Relaxed surfaces of Fe6CoAl (P4/mmm)

Miller indices refer to the conventional cell with roughly a = 4.0 Å, c = 5.8 Å. A slab's termination, or an adsorbate's site, needn't be the most stable one. Unless it was free, the lattice is the bulk crystal's, which may come from another functional.

A (100) slab (3 Al, 3 Co and 18 Fe atoms, net moment 49.7 μB), relaxed in RPBE with the first 12 atoms held:
24
Lattice="4.0519 0 0 0 5.9194 0 0 0 24.2696" pbc="T T F"
Fe 2.026 1.556 5.774
Fe 2.026 4.364 5.774
Fe 0 0 5.934
Co 0 2.96 5.902
Al 2.026 0 7.838
Fe 0 1.526 7.838
Fe 2.026 2.96 7.826
Fe 0 4.393 7.838
Fe 0 0 9.872
Fe 2.026 1.539 9.872
Co 0 2.96 9.872
Fe 2.026 4.38 9.872
Al 2.026 0 11.906
Fe 0 1.534 11.879
Fe 2.026 2.96 11.894
Fe 0 4.386 11.879
Fe 0 0 13.891
Fe 2.026 1.538 13.945
Co 0 2.96 13.899
Fe 2.026 4.382 13.945
Fe 0 1.537 15.845
Fe 0 4.383 15.845
Al 2.026 0 16.039
Fe 2.026 2.96 15.955

A (100) slab with H added as an adsorbate (6 Al, 6 Co, 36 Fe and 1 H atoms, net moment 99.4 μB), relaxed in RPBE with the first 24 atoms held:
49
Lattice="4.0519 5.9194 0 -4.0519 5.9194 0 0 0 24.2696" pbc="T T F"
Al -2.026 5.919 5.721
Al 2.026 5.919 5.721
Fe -2.026 2.96 5.81
Fe 2.026 2.96 5.81
Fe 0 1.537 5.916
Fe 0 4.382 5.916
Fe 0 7.457 5.916
Fe 0 10.302 5.916
Fe -2.026 4.386 7.819
Fe 2.026 4.386 7.819
Fe -2.026 7.453 7.819
Fe 2.026 7.453 7.819
Fe 0 0 7.869
Co 0 2.96 7.859
Fe 0 5.919 7.869
Co 0 8.879 7.859
Fe 0 1.539 9.872
Fe -2.026 2.96 9.872
Fe 2.026 2.96 9.872
Fe 0 4.38 9.872
Al -2.026 5.919 9.872
Al 2.026 5.919 9.872
Fe 0 7.459 9.872
Fe 0 10.3 9.872
Co 0.007 2.96 11.885
Fe -2.019 4.377 11.895
Fe 2.032 4.379 11.906
Fe -4.046 5.919 11.88
Fe 0.008 5.919 11.878
Fe -2.019 7.462 11.895
Fe 2.032 7.46 11.906
Co 0.007 8.878 11.885
Fe 0.008 1.53 13.912
Fe -2.012 2.975 13.946
Fe 0.021 4.392 13.918
Al -2.01 5.919 13.908
Al 2.044 5.919 13.943
Fe 0.021 7.446 13.918
Fe -2.012 8.863 13.946
Fe 0.008 10.309 13.912
Fe -4.022 5.919 15.843
Fe 0.054 5.919 15.829
Co 0.016 2.97 15.854
Co 0.016 8.869 15.854
Fe 2.053 4.346 15.993
Fe -2.016 4.4 16.006
Fe -2.016 7.439 16.006
Fe 2.053 7.493 15.993
H -2.554 5.919 16.892

A (100) slab with H added as an adsorbate (6 Al, 6 Co, 36 Fe and 1 H atoms, net moment 99.5 μB), relaxed in RPBE with the first 24 atoms held:
49
Lattice="4.0519 5.9194 0 -4.0519 5.9194 0 0 0 24.2696" pbc="T T F"
Fe -2.026 4.364 5.774
Fe 2.026 4.364 5.774
Fe -2.026 7.475 5.774
Fe 2.026 7.475 5.774
Fe 0 0 5.934
Co 0 2.96 5.902
Fe 0 5.919 5.934
Co 0 8.879 5.902
Fe 0 1.526 7.838
Fe -2.026 2.96 7.826
Fe 2.026 2.96 7.826
Fe 0 4.393 7.838
Al -2.026 5.919 7.838
Al 2.026 5.919 7.838
Fe 0 7.446 7.838
Fe 0 10.312 7.838
Fe 0 0 9.872
Co 0 2.96 9.872
Fe -2.026 4.38 9.872
Fe 2.026 4.38 9.872
Fe 0 5.919 9.872
Fe -2.026 7.459 9.872
Fe 2.026 7.459 9.872
Co 0 8.879 9.872
Fe -0.003 1.534 11.884
Fe 2.025 2.96 11.895
Fe -0.003 4.385 11.884
Al -2.029 5.918 11.906
Al 2.023 5.921 11.906
Fe -0.003 7.452 11.883
Fe 2.018 8.879 11.897
Fe -0.003 10.307 11.883
Co -0.011 2.96 13.891
Fe 2.019 4.38 13.943
Fe -0.009 5.915 13.905
Fe 4.044 5.925 13.905
Fe -2.033 7.46 13.944
Fe 2.019 7.458 13.95
Co -0.009 8.88 13.907
Fe -2.032 4.381 13.95
Fe -0.007 7.459 15.849
Fe -0.007 10.3 15.849
Fe -0.013 1.523 15.883
Fe -0.014 4.397 15.88
Fe 1.997 2.96 15.957
Al -2.035 5.925 16.034
Al 2.017 5.916 16.033
Fe 2.014 8.879 15.967
H 0.395 2.957 16.878

A (100) slab with H added as an adsorbate (6 Al, 6 Co, 36 Fe and 1 H atoms, net moment 99.5 μB), relaxed in RPBE with the first 24 atoms held:
49
Lattice="4.0519 5.9194 0 -4.0519 5.9194 0 0 0 24.2696" pbc="T T F"
Fe -2.026 4.364 5.774
Fe 2.026 4.364 5.774
Fe -2.026 7.475 5.774
Fe 2.026 7.475 5.774
Fe 0 0 5.934
Co 0 2.96 5.902
Fe 0 5.919 5.934
Co 0 8.879 5.902
Fe 0 1.526 7.838
Fe -2.026 2.96 7.826
Fe 2.026 2.96 7.826
Fe 0 4.393 7.838
Al -2.026 5.919 7.838
Al 2.026 5.919 7.838
Fe 0 7.446 7.838
Fe 0 10.312 7.838
Fe 0 0 9.872
Co 0 2.96 9.872
Fe -2.026 4.38 9.872
Fe 2.026 4.38 9.872
Fe 0 5.919 9.872
Fe -2.026 7.459 9.872
Fe 2.026 7.459 9.872
Co 0 8.879 9.872
Fe 0 1.535 11.883
Fe 0 4.385 11.883
Al -2.026 5.919 11.906
Al 2.026 5.919 11.906
Fe 0 7.452 11.881
Fe -2.022 8.879 11.897
Fe 2.022 8.879 11.897
Fe 0 10.306 11.881
Fe 0 0 13.898
Co 0 2.96 13.891
Fe -2.025 4.38 13.949
Fe 2.025 4.38 13.949
Fe 0 5.92 13.898
Fe -2.027 7.459 13.949
Fe 2.027 7.459 13.949
Co 0 8.879 13.907
Fe 0 7.465 15.847
Fe 0 10.293 15.847
Fe 0 1.499 15.866
Fe 0 4.421 15.866
Fe -1.993 2.96 15.976
Fe 1.993 2.96 15.976
Al -2.026 5.92 16.039
Al 2.026 5.92 16.039
H 0 2.96 16.857

A (100) slab (6 Al, 6 Co and 36 Fe atoms, net moment 99.7 μB), relaxed in RPBE with the first 24 atoms held:
48
Lattice="4.0519 5.9194 0 -4.0519 5.9194 0 0 0 24.2696" pbc="T T F"
Al -2.026 5.919 5.721
Al 2.026 5.919 5.721
Fe -2.026 2.96 5.81
Fe 2.026 2.96 5.81
Fe 0 1.537 5.916
Fe 0 4.382 5.916
Fe 0 7.457 5.916
Fe 0 10.302 5.916
Fe -2.026 4.386 7.819
Fe 2.026 4.386 7.819
Fe -2.026 7.453 7.819
Fe 2.026 7.453 7.819
Fe 0 0 7.869
Co 0 2.96 7.859
Fe 0 5.919 7.869
Co 0 8.879 7.859
Fe 0 1.539 9.872
Fe -2.026 2.96 9.872
Fe 2.026 2.96 9.872
Fe 0 4.38 9.872
Al -2.026 5.919 9.872
Al 2.026 5.919 9.872
Fe 0 7.459 9.872
Fe 0 10.3 9.872
Co 0.005 2.96 11.887
Fe -2.021 4.381 11.9
Fe 2.031 4.379 11.9
Fe -4.047 5.919 11.88
Fe 0.006 5.919 11.881
Fe -2.021 7.458 11.9
Fe 2.031 7.459 11.9
Co 0.005 8.879 11.887
Fe 0.009 1.526 13.922
Fe -2.017 2.96 13.941
Fe 0.009 4.393 13.922
Al -2.018 5.919 13.934
Al 2.034 5.919 13.932
Fe 0.009 7.446 13.922
Fe -2.017 8.879 13.941
Fe 0.009 10.312 13.922
Fe -4.042 5.919 15.829
Fe 0.011 5.919 15.83
Co 0.011 2.96 15.858
Co 0.011 8.879 15.858
Fe -2.014 4.364 15.996
Fe 2.038 4.364 15.995
Fe -2.014 7.475 15.996
Fe 2.038 7.475 15.995
